Relaxed surfaces of LaIrSi (P213)

Miller indices refer to the conventional cell with roughly a = 6.4 Å. A slab's termination, or an adsorbate's site, needn't be the most stable one. Unless it was free, the lattice is the bulk crystal's, which may come from another functional.

A (110) slab with La6Si4 beyond the crystal's formula (Ir6La12Si10), relaxed in r2SCAN:
28
Lattice="6.4128 0 0 0 9.0691 0 0 0 26.9764" pbc="T T F"
La 5.318 1.411 8.262
La 0.883 4.635 9.25
La 3.888 7.027 9.359
Si 4.191 3.93 9.566
Si 0.448 7.554 10.111
La 2.228 1.322 10.345
Ir 5.34 0.209 10.764
Si 5.717 2.541 10.94
Ir 2.239 6.807 11.5
Si 2.873 4.505 11.592
Ir 1.102 3.114 12.326
Si 3.817 8.341 12.342
La 5.61 5.663 12.44
La 0.757 9.039 13.315
La 3.964 2.297 13.661
La 2.403 5.673 14.536
Si 0.611 2.995 14.634
Ir 4.308 8.222 14.65
Si 6.079 6.832 15.384
Ir 5.445 4.529 15.476
Si 2.51 8.796 16.036
Ir 2.134 2.059 16.212
La 5.435 0.945 16.632
Si 3.655 3.783 16.865
Si 0.984 7.406 17.41
La 0.682 4.31 17.617
La 4.089 6.702 17.726
La 2.111 0.857 18.715

A (110) slab with La2 beyond the crystal's formula (Ir12La14Si12), relaxed in r2SCAN:
38
Lattice="6.4128 0 0 0 9.0691 0 0 0 29.4905" pbc="T T F"
La 0.628 0.021 8.156
La 3.843 2.233 8.385
Si 0.493 3.048 9.011
Ir 4.364 8.499 9.049
La 2.595 5.857 9.164
Ir 5.264 4.545 9.773
Si 5.8 6.818 9.851
Si 2.614 0.023 10.496
Ir 2.097 2.305 10.588
Ir 1.156 7.447 11.27
La 5.66 1.047 11.388
Si 3.795 3.754 11.387
La 0.703 4.529 12.334
La 3.942 6.797 12.623
La 2.528 1.239 13.609
Ir 4.351 3.84 13.639
Si 0.643 7.631 13.562
Ir 5.332 9.041 14.292
Si 5.839 2.246 14.459
Si 2.632 4.556 15.031
Ir 2.125 6.83 15.199
Ir 1.145 2.962 15.852
La 5.734 5.563 15.881
Si 3.849 8.24 15.928
La 0.736 0.005 16.867
La 3.909 2.273 17.156
Si 0.588 3.047 18.103
La 2.453 5.755 18.102
Ir 4.362 8.424 18.221
Ir 5.304 4.496 18.902
Si 5.821 6.779 18.995
Si 2.593 9.053 19.639
Ir 2.057 2.257 19.718
La 5.802 0.945 20.327
Ir 1.158 7.371 20.441
Si 3.7 3.754 20.479
La 0.636 4.569 21.106
La 3.835 6.781 21.334

A (110) slab with La6 beyond the crystal's formula (Ir16La22Si16), relaxed in r2SCAN:
54
Lattice="6.4128 0 0 0 18.1382 0 0 0 26.9764" pbc="T T F"
La 5.034 1.737 8.274
La 0.521 13.646 9.098
La 0.965 4.607 9.206
La 3.734 15.878 9.313
La 4.082 6.851 9.434
Si 0.324 16.646 9.924
Ir 4.446 3.995 9.962
Ir 4.374 13.001 10.034
Si 0.754 7.579 10.153
La 2.661 10.425 10.201
La 2.129 1.154 10.256
Ir 5.222 0.189 10.631
Ir 5.457 9.042 10.826
Si 5.844 11.341 10.813
Si 5.843 2.442 11.036
Si 2.603 13.667 11.422
Ir 1.987 15.934 11.478
Si 2.774 4.492 11.604
Ir 2.335 6.795 11.73
Ir 1.207 11.989 12.218
Si 3.724 17.387 12.239
La 5.626 14.74 12.327
Ir 1.167 3.021 12.473
La 5.736 5.549 12.476
Si 3.973 8.318 12.46
La 0.814 9.036 13.316
La 0.722 0.036 13.387
La 3.928 2.232 13.589
La 4.02 11.369 13.66
Si 0.766 12.087 14.516
La 2.529 14.856 14.501
Ir 4.373 17.384 14.504
La 2.42 5.666 14.649
Si 0.517 3.019 14.738
Ir 4.414 8.416 14.758
Ir 5.542 13.61 15.246
Si 5.981 15.914 15.373
Ir 5.194 4.472 15.498
Si 5.81 6.739 15.555
Si 2.637 17.964 15.941
Si 2.638 9.064 16.164
Ir 2.251 11.363 16.15
Ir 2.015 2.078 16.345
La 5.335 1.113 16.721
La 5.867 9.98 16.776
Si 3.96 12.827 16.824
Ir 1.168 7.405 16.942
Ir 1.239 16.411 17.015
Si 3.531 3.759 17.052
La 0.875 13.555 17.542
La 0.528 4.528 17.663
La 4.171 15.799 17.77
La 3.727 6.76 17.879
La 1.827 0.53 18.703

A (110) slab with La6Si2 beyond the crystal's formula (Ir16La22Si18), relaxed in r2SCAN:
56
Lattice="9.0691 0 0 0 12.8257 0 0 0 26.9764" pbc="T T F"
Si 3.27 9.426 7.987
La 1.062 7.267 8.142
La 4.54 5.722 9.145
La 4.42 12.146 9.115
La 6.514 9.058 9.294
La 6.815 2.566 9.375
Si 7.662 5.851 9.912
Si 7.475 12.363 9.94
Ir 3.816 8.386 10.013
La 1.395 3.689 10.145
La 1.073 10.524 10.124
Ir 3.957 2.004 10.211
Ir 0.003 7.577 10.677
Ir 9.009 1.077 10.841
Si 2.241 6.839 10.88
Si 2.235 0.599 10.977
Si 4.438 10.08 11.534
Ir 6.689 10.768 11.497
Si 4.642 3.778 11.561
Ir 6.934 4.302 11.57
Si 8.188 9.124 12.263
La 5.6 0.735 12.397
Ir 2.999 5.213 12.357
La 5.638 7.063 12.374
Ir 2.888 11.632 12.368
Si 8.303 2.574 12.471
La 0.049 5.578 13.398
La 0.026 12.098 13.428
La 2.198 8.777 13.511
La 2.315 2.504 13.659
Ir 8.349 8.361 14.461
La 5.678 10.296 14.521
La 5.806 3.916 14.649
Si 3.099 5.798 14.607
Si 3.093 12.29 14.624
Ir 8.457 2.077 14.763
Si 6.862 0.493 15.42
Ir 4.591 1.093 15.44
Si 6.749 6.952 15.4
Ir 4.475 7.54 15.415
Si 9.052 9.997 15.967
Si 0.062 3.845 16.175
Ir 2.365 4.301 16.233
Ir 2.204 10.753 16.206
La 0.91 6.942 16.843
Ir 7.499 11.559 16.85
La 1.194 0.88 16.868
Ir 7.392 5.26 16.866
Si 3.876 2.691 17.039
Si 3.679 9.097 17.019
La 4.531 5.772 17.634
La 4.809 12.228 17.655
La 6.788 8.919 17.78
La 6.903 2.456 17.902
La 1.157 10.444 18.751
Si 7.978 12.523 18.945

A (110) slab with La10Si6 beyond the crystal's formula (Ir14La24Si20), relaxed in r2SCAN:
58
Lattice="6.4128 0 0 0 18.1382 0 0 0 26.9764" pbc="T T F"
Si 3.396 3.28 7.996
La 5.629 1.178 8.18
La 5.366 10.195 8.29
La 0.757 4.518 9.103
La 3.805 6.512 9.256
La 0.906 13.511 9.265
La 3.909 15.885 9.364
Si 4.234 12.81 9.714
Si 0.372 7.559 9.765
Si 0.552 16.499 10.04
Ir 4.347 3.827 10.076
La 2.367 1.174 10.243
La 2.248 10.169 10.228
Ir 5.421 0.05 10.684
Ir 5.26 9.066 10.779
Si 5.982 2.355 10.949
Si 5.838 11.356 10.936
Ir 1.963 6.804 11.367
Ir 2.275 15.784 11.528
Si 2.719 4.574 11.591
Si 2.849 13.469 11.646
Si 3.64 8.2 12.281
Si 3.869 17.339 12.275
La 5.752 5.701 12.403
Ir 1.05 12.119 12.42
La 5.68 14.602 12.391
Ir 1.261 2.972 12.458
La 0.735 9.176 13.396
La 0.873 18.104 13.424
La 4.079 2.302 13.552
La 3.942 11.23 13.58
Ir 4.468 17.434 14.519
La 2.473 5.803 14.586
Ir 4.257 8.287 14.557
La 2.546 14.704 14.574
Si 0.663 3.067 14.701
Si 0.434 12.206 14.695
Si 6.055 6.937 15.33
Ir 5.482 4.622 15.449
Si 5.925 15.832 15.385
Ir 5.169 13.602 15.609
Si 2.632 9.05 16.041
Si 2.775 18.05 16.028
Ir 2.053 11.34 16.197
Ir 2.215 2.217 16.293
La 5.574 1.093 16.733
La 5.454 10.237 16.748
Si 3.759 3.907 16.937
Ir 1.141 16.579 16.9
Si 3.578 12.846 17.211
Si 1.027 7.595 17.262
La 0.703 4.52 17.612
La 4.112 6.895 17.712
La 0.599 13.893 17.721
La 3.964 15.887 17.874
La 2.16 10.211 18.686
La 2.423 1.089 18.797
Si 0.189 17.126 18.98

A (110) slab with La10Si4 beyond the crystal's formula (Ir14La24Si18), relaxed in r2SCAN:
56
Lattice="6.4128 0 0 0 18.1382 0 0 0 26.9764" pbc="T T F"
La 5.324 1.256 8.267
La 5.207 10.606 8.256
La 0.744 13.681 9.145
La 0.913 4.545 9.245
La 3.932 6.959 9.329
La 3.849 15.785 9.383
Si 4.217 3.853 9.569
Ir 4.428 12.942 9.926
Si 0.434 16.647 10.009
Si 0.521 7.494 10.097
La 2.244 1.21 10.293
La 2.264 10.301 10.298
Ir 5.408 9.233 10.667
Ir 5.278 0.104 10.779
Si 5.738 2.424 10.923
Si 5.901 11.516 11.036
Ir 2.281 6.759 11.522
Si 2.739 13.599 11.494
Ir 2.091 15.875 11.526
Si 2.894 4.446 11.585
Ir 1.092 3.077 12.31
Si 3.883 8.326 12.259
La 5.644 5.584 12.411
Ir 1.242 12.093 12.445
Si 3.744 17.344 12.36
La 5.702 14.735 12.463
La 0.825 9.056 13.335
La 0.724 0.036 13.358
La 3.93 2.232 13.619
La 4.031 11.35 13.641
La 2.495 5.67 14.513
Ir 4.449 8.313 14.532
Si 0.537 3.062 14.616
La 2.438 14.821 14.566
Si 0.676 12.079 14.717
Ir 4.298 17.328 14.667
Ir 5.297 4.531 15.45
Si 6.1 15.959 15.391
Si 5.945 6.806 15.483
Ir 5.488 13.647 15.454
Si 2.694 8.89 15.941
Si 2.532 17.981 16.053
Ir 2.071 2.163 16.197
Ir 2.202 11.173 16.309
La 5.45 1.057 16.684
La 5.47 10.104 16.679
Si 3.727 12.911 16.88
Si 3.64 3.759 16.967
Ir 1.221 7.464 17.05
Si 1.01 16.553 17.408
La 0.643 4.621 17.593
La 0.725 13.446 17.647
La 4.12 15.861 17.731
La 3.951 6.725 17.831
La 2.118 1.011 18.71
La 2.001 9.799 18.72

A (110) slab with La4 beyond the crystal's formula (Ir8La12Si8), relaxed in r2SCAN:
28
Lattice="6.4128 0 0 0 9.0691 0 0 0 26.9764" pbc="T T F"
La 5.166 1.53 8.253
La 0.798 4.581 9.143
La 3.918 6.734 9.358
Ir 4.449 3.874 9.909
Si 0.513 7.556 10.04
La 2.265 1.182 10.275
Ir 5.358 0.124 10.664
Si 5.893 2.401 11.015
Si 2.761 4.516 11.496
Ir 2.161 6.808 11.561
Si 3.844 8.307 12.274
Ir 1.224 3.014 12.426
La 5.717 5.599 12.423
La 0.795 0.008 13.38
La 4.001 2.259 13.596
La 2.51 5.737 14.553
Ir 4.43 8.322 14.551
Si 0.637 3.03 14.702
Ir 5.367 4.529 15.416
Si 5.968 6.82 15.48
Si 2.687 8.935 15.962
Ir 2.152 2.143 16.312
La 5.472 1.085 16.701
Si 3.719 3.781 16.937
Ir 1.243 7.463 17.068
La 0.711 4.602 17.619
La 4.004 6.755 17.833
La 1.959 0.737 18.724

A (110) slab with La8Si2 beyond the crystal's formula (Ir16La24Si18), relaxed in r2SCAN:
58
Lattice="6.4128 0 0 0 18.1382 0 0 0 26.9764" pbc="T T F"
Si 3.382 3.205 8.014
La 5.619 1.116 8.183
La 5.278 10.38 8.255
La 0.751 13.563 9.111
La 0.804 4.507 9.163
La 3.885 6.532 9.305
La 3.876 15.635 9.332
Si 0.456 7.559 9.921
Ir 4.436 12.825 9.9
Si 0.504 16.563 9.953
Ir 4.368 3.814 10.058
La 2.376 1.102 10.189
La 2.306 10.218 10.242
Ir 5.344 0.017 10.706
Ir 5.323 9.15 10.703
Si 5.974 2.308 10.946
Si 5.912 11.406 11.028
Ir 2.085 6.813 11.47
Si 2.757 13.526 11.47
Ir 2.133 15.813 11.501
Si 2.765 4.547 11.619
Si 3.779 8.249 12.27
Si 3.789 17.291 12.285
La 5.78 5.591 12.431
Ir 1.21 12.07 12.448
La 5.769 14.64 12.381
Ir 1.235 2.975 12.457
La 0.827 0.019 13.449
La 0.795 9.104 13.387
La 4.033 2.248 13.527
La 4.002 11.302 13.589
Ir 4.416 8.335 14.528
La 2.574 14.814 14.546
Ir 4.442 17.43 14.52
La 2.563 5.765 14.595
Si 0.582 3.115 14.691
Si 0.572 12.157 14.707
Si 5.972 15.858 15.357
Ir 5.34 4.592 15.475
Si 5.963 6.88 15.506
Ir 5.292 13.593 15.506
Si 2.705 8.999 15.948
Si 2.767 18.098 16.03
Ir 2.138 2.251 16.27
Ir 2.117 11.256 16.274
La 5.513 10.188 16.735
La 5.582 1.165 16.787
Ir 1.161 16.591 16.918
Si 3.71 3.842 17.024
Ir 1.23 7.58 17.076
Si 3.662 12.847 17.056
La 0.67 4.77 17.644
La 0.679 13.874 17.671
La 4.011 15.899 17.814
La 3.957 6.843 17.865
La 2.072 10.026 18.721
La 2.412 1.152 18.793
Si 0.175 17.201 18.962

A (110) slab with La10Si8 beyond the crystal's formula (Ir14La24Si22), relaxed in r2SCAN:
60
Lattice="9.0691 0 0 0 12.8257 0 0 0 28.6667" pbc="T T F"
Si 2.11 10.383 8.273
La 0.785 0.14 8.772
Si 3.925 8.955 8.789
La 1.289 7.405 8.986
La 4.451 11.885 9.84
La 4.558 5.845 9.971
La 6.95 2.632 10.141
La 6.874 9.137 10.165
Si 3.959 2.205 10.619
Si 7.613 5.889 10.621
Si 7.645 12.253 10.782
La 1.278 3.998 10.998
Ir 3.898 8.431 11.132
La 1.312 10.388 11.256
Si 2.325 0.622 11.428
Ir 0.02 1.153 11.52
Ir 0.012 7.461 11.534
Si 2.273 6.899 11.859
Ir 6.854 4.359 12.278
Si 4.582 3.726 12.441
Si 4.598 10.226 12.47
Ir 6.904 10.732 12.454
La 5.632 0.753 13.088
Si 8.291 2.676 13.147
Ir 3.046 11.877 13.079
Si 8.293 8.963 13.204
Ir 2.971 5.217 13.321
La 5.714 7.066 13.278
La 2.311 2.344 14.176
La 8.995 12.03 14.247
La 0.077 5.58 14.357
La 2.292 8.856 14.463
Si 3.047 12.223 15.402
Ir 8.296 2.27 15.455
La 5.706 3.907 15.472
Si 3.12 5.911 15.548
Ir 8.424 8.386 15.471
La 5.66 10.359 15.494
Si 6.744 0.64 16.146
Ir 4.439 1.147 16.216
Si 6.827 6.894 16.318
Ir 4.567 7.565 16.418
Si 0.03 10.141 16.848
Si 9.025 3.832 17.106
Ir 2.27 4.362 17.128
Ir 2.295 10.715 17.076
La 1.018 0.864 17.347
Ir 7.461 11.683 17.512
La 0.999 7.193 17.67
Si 3.734 2.668 17.887
Si 3.74 9.128 18.019
Si 7.413 5.336 18.096
La 4.433 5.834 18.539
La 4.457 12.385 18.49
La 6.799 9.109 18.739
La 6.919 2.261 18.768
La 1.002 10.667 19.687
La 1.435 3.443 19.802
Si 7.428 12.181 19.869
Si 0.191 0.78 20.347

A (110) slab with La2Si2 beyond the crystal's formula (Ir24La26Si26), relaxed in r2SCAN:
76
Lattice="9.0691 0 0 0 12.8257 0 0 0 29.4905" pbc="T T F"
La 0.605 5.841 8.119
La 0.292 12.121 8.177
La 2.676 2.473 8.405
Si 2.872 8.356 9.056
Ir 8.833 2.141 9.172
La 6.166 3.986 9.216
Si 3.467 5.756 9.173
Ir 0.396 8.513 9.175
La 5.778 10.409 9.175
Si 3.128 12.317 9.222
Si 7.383 7.402 9.56
Si 7.045 0.759 9.728
Ir 4.727 1.084 9.833
Ir 5.019 7.465 9.82
Ir 2.35 10.398 10.276
Si 0.052 4.012 10.569
Si 0.021 10.337 10.613
Ir 2.392 4.271 10.682
Ir 7.494 5.612 11.149
Ir 7.449 11.812 11.221
Si 3.945 8.952 11.343
La 1.134 0.859 11.364
Si 3.907 2.588 11.412
La 1.162 7.095 11.485
La 4.521 12.082 12.337
La 4.558 5.652 12.4
La 6.889 2.478 12.634
La 6.86 8.898 12.612
Si 7.64 5.83 13.524
Si 7.655 12.222 13.54
Ir 3.855 8.52 13.619
La 1.296 10.303 13.603
Ir 3.936 2.065 13.678
La 1.289 3.909 13.69
Ir 0.006 1.106 14.314
Ir 9.057 7.509 14.388
Si 2.287 0.611 14.461
Si 2.276 7.039 14.488
Si 4.563 10.258 14.992
Si 4.61 3.803 15.073
Ir 6.855 10.714 15.144
Ir 6.887 4.315 15.161
Ir 2.966 5.272 15.835
La 5.557 7.116 15.823
La 5.579 0.68 15.892
Ir 2.974 11.723 15.877
Si 8.296 2.603 15.953
Si 8.279 9.032 15.991
La 9.044 5.692 16.878
La 0.007 12.096 16.89
La 2.294 8.878 17.108
La 2.362 2.444 17.164
La 5.699 10.314 18.011
Si 2.959 5.793 18.102
La 5.73 4.058 18.154
Si 2.922 12.166 18.154
Ir 8.495 2.2 18.269
Ir 8.433 8.817 18.369
Ir 4.47 7.478 18.827
Si 6.852 0.727 18.883
Si 6.807 7.216 18.943
Ir 4.521 0.786 19.22
Ir 2.133 4.287 19.676
Ir 1.855 10.686 19.687
Si 8.884 3.967 19.778
Si 8.559 10.61 19.948
La 1.081 0.792 20.328
Si 3.732 2.694 20.286
Ir 7.093 5.341 20.339
La 0.703 7.202 20.29
Si 3.403 8.971 20.329
Ir 6.482 11.732 20.322
Si 4.005 11.572 20.442
La 4.187 5.674 21.106
La 6.568 2.487 21.328
La 6.263 9.061 21.386

A (110) slab with La8Si6 beyond the crystal's formula (Ir16La24Si22), relaxed in r2SCAN:
62
Lattice="9.0691 0 0 0 12.8257 0 0 0 28.6667" pbc="T T F"
Si 2.049 10.472 8.316
Si 3.155 3.072 8.76
Si 3.86 9.062 8.79
La 1.114 0.611 8.876
La 1.279 7.432 8.972
La 4.507 5.706 9.878
La 4.465 11.917 9.893
La 6.499 2.53 10.119
La 6.755 9.082 10.146
Si 7.553 5.894 10.612
Ir 3.826 2.089 10.766
Si 7.601 12.33 10.754
La 1.104 4.007 10.965
Ir 3.87 8.385 11.077
La 1.162 10.433 11.203
Ir 0.051 1.119 11.54
Ir 9.045 7.458 11.516
Si 2.334 0.506 11.709
Si 2.247 6.849 11.817
Ir 6.796 4.356 12.26
Si 4.519 3.702 12.354
Ir 6.879 10.74 12.385
Si 4.598 10.112 12.471
Si 8.218 2.656 13.113
La 5.57 0.603 13.172
La 5.638 7.013 13.219
Si 8.241 8.962 13.177
Ir 3.016 11.654 13.221
Ir 2.96 5.182 13.302
La 2.252 2.383 14.273
La 0.053 5.58 14.336
La 9.044 11.996 14.308
La 2.273 8.78 14.416
Ir 8.316 2.052 15.376
La 5.746 3.807 15.43
Ir 8.407 8.365 15.428
Si 3.127 5.84 15.549
La 5.728 10.229 15.511
Si 3.108 12.198 15.489
Si 6.748 0.51 16.18
Ir 4.469 1.147 16.292
Si 6.826 6.891 16.319
Ir 4.551 7.537 16.401
Si 9.007 3.706 16.914
Si 0.03 10.069 16.877
Ir 2.221 4.306 17.123
Ir 2.301 10.691 17.148
La 1.126 0.848 17.45
Ir 7.476 11.614 17.595
La 1.158 7.192 17.694
Si 3.75 2.716 17.932
Ir 7.51 5.266 17.884
Si 3.782 9.101 18.023
La 4.842 5.72 18.543
La 4.584 12.309 18.532
La 6.884 2.307 18.755
La 6.837 8.897 18.796
La 0.999 10.663 19.704
La 1.15 3.82 19.776
Si 8.164 6.256 19.899
Si 7.477 12.269 19.884
Si 0.23 0.85 20.34
